Relaxed crystal structures

Na2VPN4 (I-4), relaxed in r2SCAN:
{"group": "I-4", "cell": {"a": 5.077, "c": 7.673}, "sites": [["Na", "2b", 0, 0, 0.5], ["Na", "2d", 0, 0.5, 0.75], ["P", "2a", 0, 0, 0], ["V", "2c", 0, 0.5, 0.25], ["N", "8g", 0.1268, 0.2352, 0.1198]]}

Na3O(N3) (I4/mcm), relaxed in r2SCAN:
{"group": "I4/mcm", "cell": {"a": 6.519, "c": 9.278}, "sites": [["Na", "4c", 0, 0, 0], ["Na", "8e", 0.25, 0.25, 0.25], ["O", "4a", 0, 0, 0.25], ["N", "4d", 0, 0.5, 0], ["N", "8h", 0.1277, 0.6277, 0]]}

Na2CrTiN4 (I-4), relaxed in r2SCAN:
{"group": "I-4", "cell": {"a": 5.149, "c": 8.235}, "sites": [["Na", "2b", 0, 0, 0.5], ["Na", "2d", 0, 0.5, 0.75], ["Cr", "2a", 0, 0, 0], ["Ti", "2c", 0, 0.5, 0.25], ["N", "8g", 0.1472, 0.234, 0.1188]]}

NaVN2 (I-42d), relaxed in PBEsol:
{"group": "I-42d", "cell": {"a": 5.122, "c": 8.185}, "sites": [["Na", "4b", 0, 0, 0.5], ["V", "4a", 0, 0, 0], ["N", "8d", 0.1423, 0.25, 0.125]]}
